Relaxed surfaces of MgCu3 (P63/mmc)

Miller indices refer to the conventional cell with roughly a = 4.9 Å, c = 15.9 Å. A slab's termination, or an adsorbate's site, needn't be the most stable one. Unless it was free, the lattice is the bulk crystal's, which may come from another functional.

A (10-10) slab (36 Cu and 12 Mg atoms), relaxed in RPBE:
48
Lattice="5.0087 0 0 0 16.4023 0 0 0 21.5743" pbc="T T F"
Cu 2.504 10.438 7.248
Cu 2.504 14.166 7.248
Mg 0 8.827 7.255
Mg 0 15.776 7.255
Cu 0 4.101 7.37
Mg 0 12.302 7.579
Cu 1.215 1.97 7.852
Cu 3.794 1.97 7.852
Cu 1.215 6.231 7.852
Cu 3.794 6.231 7.852
Cu 2.504 4.101 8.452
Cu 2.504 8.264 8.504
Cu 2.504 16.339 8.504
Cu 2.504 12.302 8.844
Cu 1.234 10.231 9.422
Cu 3.775 10.231 9.422
Cu 1.234 14.373 9.422
Cu 3.775 14.373 9.422
Cu 2.504 1.978 9.985
Mg 0 4.101 9.985
Cu 2.504 6.223 9.985
Mg 0 0.577 10.06
Mg 0 7.624 10.06
Cu 0 12.302 10.302
Cu 2.504 4.101 11.273
Mg 2.504 8.778 11.514
Mg 2.504 15.825 11.514
Cu 0 10.179 11.589
Mg 2.504 12.302 11.59
Cu 0 14.424 11.589
Cu 1.271 2.03 12.152
Cu 3.738 2.03 12.152
Cu 1.271 6.171 12.152
Cu 3.738 6.171 12.152
Cu 0 4.101 12.731
Cu 0 0.063 13.071
Cu 0 8.138 13.071
Cu 0 12.302 13.123
Cu 1.289 10.171 13.723
Cu 3.719 10.171 13.723
Cu 1.289 14.432 13.723
Cu 3.719 14.432 13.723
Mg 2.504 4.101 13.996
Cu 2.504 12.302 14.204
Mg 2.504 0.626 14.319
Cu 0 2.237 14.326
Cu 0 5.964 14.326
Mg 2.504 7.575 14.319

A (10-10) slab with H added as an adsorbate (36 Cu, 1 H and 12 Mg atoms), relaxed in RPBE with the first 24 atoms held:
49
Lattice="5.0087 0 0 0 16.4023 0 0 0 21.5743" pbc="T T F"
Mg 0 8.827 6.005
Cu 2.504 10.438 5.998
Cu 2.504 14.166 5.998
Mg 0 15.776 6.005
Cu 0 4.101 6.12
Mg 0 12.302 6.329
Cu 1.215 1.97 6.602
Cu 3.794 1.97 6.602
Cu 1.215 6.231 6.602
Cu 3.794 6.231 6.602
Cu 2.504 4.101 7.202
Cu 2.504 8.264 7.254
Cu 2.504 16.339 7.254
Cu 2.504 12.302 7.594
Cu 1.234 10.231 8.172
Cu 3.775 10.231 8.172
Cu 1.234 14.373 8.172
Cu 3.775 14.373 8.172
Cu 2.504 1.978 8.735
Mg 0 4.101 8.735
Cu 2.504 6.223 8.735
Mg 0 0.577 8.81
Mg 0 7.624 8.81
Cu 0 12.302 9.052
Cu 2.504 4.108 10.032
Mg 2.504 8.759 10.254
Cu 0 10.166 10.324
Mg 2.504 12.272 10.329
Mg 2.504 15.827 10.259
Cu 0 14.41 10.372
Cu 1.267 2.046 10.893
Cu 3.742 2.046 10.893
Cu 1.27 6.178 10.908
Cu 3.738 6.178 10.908
Cu 0 4.112 11.493
Cu 0 0.069 11.794
Cu 0 8.149 11.818
Cu 0 12.299 11.825
Cu 1.296 10.194 12.449
Cu 3.712 10.194 12.449
Cu 1.276 14.461 12.528
Cu 3.733 14.461 12.528
Mg 2.504 4.121 12.748
Cu 2.504 12.303 12.99
Mg 2.504 0.671 13.054
Cu 0 2.234 13.075
Cu 0 5.985 13.085
Mg 2.504 7.604 13.081
H 2.504 13.942 13.625

A (10-10) slab with H added as an adsorbate (36 Cu, 1 H and 12 Mg atoms), relaxed in RPBE with the first 24 atoms held:
49
Lattice="5.0087 0 0 0 16.4023 0 0 0 21.5743" pbc="T T F"
Mg 0 8.827 6.005
Cu 2.504 10.438 5.998
Cu 2.504 14.166 5.998
Mg 0 15.776 6.005
Cu 0 4.101 6.12
Mg 0 12.302 6.329
Cu 1.215 1.97 6.602
Cu 3.794 1.97 6.602
Cu 1.215 6.231 6.602
Cu 3.794 6.231 6.602
Cu 2.504 4.101 7.202
Cu 2.504 8.264 7.254
Cu 2.504 16.339 7.254
Cu 2.504 12.302 7.594
Cu 1.234 10.231 8.172
Cu 3.775 10.231 8.172
Cu 1.234 14.373 8.172
Cu 3.775 14.373 8.172
Cu 2.504 1.978 8.735
Mg 0 4.101 8.735
Cu 2.504 6.223 8.735
Mg 0 0.577 8.81
Mg 0 7.624 8.81
Cu 0 12.302 9.052
Cu 2.501 4.1 10.05
Mg 2.497 8.778 10.263
Cu 5.003 10.191 10.337
Mg 2.501 12.303 10.33
Cu 4.996 14.43 10.334
Mg 2.494 15.856 10.279
Cu 1.215 2.053 10.794
Cu 1.239 6.144 10.91
Cu 3.704 6.192 10.907
Cu 3.706 2.033 10.995
Cu 4.91 4.105 11.496
Cu 4.977 0.08 11.803
Cu 4.998 8.146 11.807
Cu 4.999 12.32 11.87
Cu 1.28 10.179 12.472
Cu 3.706 10.184 12.467
Cu 1.275 14.463 12.475
Cu 3.702 14.46 12.478
Mg 2.416 4.069 12.791
Cu 2.49 12.32 12.935
Mg 2.496 0.657 13.11
Cu 0.246 2.245 13.109
Cu 4.95 5.981 13.076
Mg 2.475 7.589 13.078
H 1.616 2.346 14.033

A (10-10) slab with H added as an adsorbate (36 Cu, 1 H and 12 Mg atoms), relaxed in RPBE with the first 24 atoms held:
49
Lattice="5.0087 0 0 0 16.4023 0 0 0 21.5743" pbc="T T F"
Mg 0 8.827 6.005
Cu 2.504 10.438 5.998
Cu 2.504 14.166 5.998
Mg 0 15.776 6.005
Cu 0 4.101 6.12
Mg 0 12.302 6.329
Cu 1.215 1.97 6.602
Cu 3.794 1.97 6.602
Cu 1.215 6.231 6.602
Cu 3.794 6.231 6.602
Cu 2.504 4.101 7.202
Cu 2.504 8.264 7.254
Cu 2.504 16.339 7.254
Cu 2.504 12.302 7.594
Cu 1.234 10.231 8.172
Cu 3.775 10.231 8.172
Cu 1.234 14.373 8.172
Cu 3.775 14.373 8.172
Cu 2.504 1.978 8.735
Mg 0 4.101 8.735
Cu 2.504 6.223 8.735
Mg 0 0.577 8.81
Mg 0 7.624 8.81
Cu 0 12.302 9.052
Cu 2.504 4.1 10.009
Mg 2.504 8.772 10.256
Cu 0 10.18 10.333
Mg 2.504 12.295 10.326
Cu 0 14.405 10.329
Mg 2.504 15.862 10.284
Cu 1.273 2.048 10.914
Cu 3.735 2.048 10.914
Cu 1.268 6.146 10.902
Cu 3.741 6.146 10.902
Cu 0 4.072 11.547
Cu 0 0.049 11.732
Cu 0 8.132 11.795
Cu 0 12.298 11.867
Cu 1.291 10.163 12.468
Cu 3.717 10.163 12.468
Cu 1.294 14.435 12.455
Cu 3.715 14.435 12.455
Mg 2.504 4.107 12.727
Cu 2.504 12.298 12.937
Cu 0 2.142 13.142
Cu 0 5.988 13.077
Mg 2.504 7.598 13.073
Mg 2.504 0.662 13.16
H 0 1.316 14.458
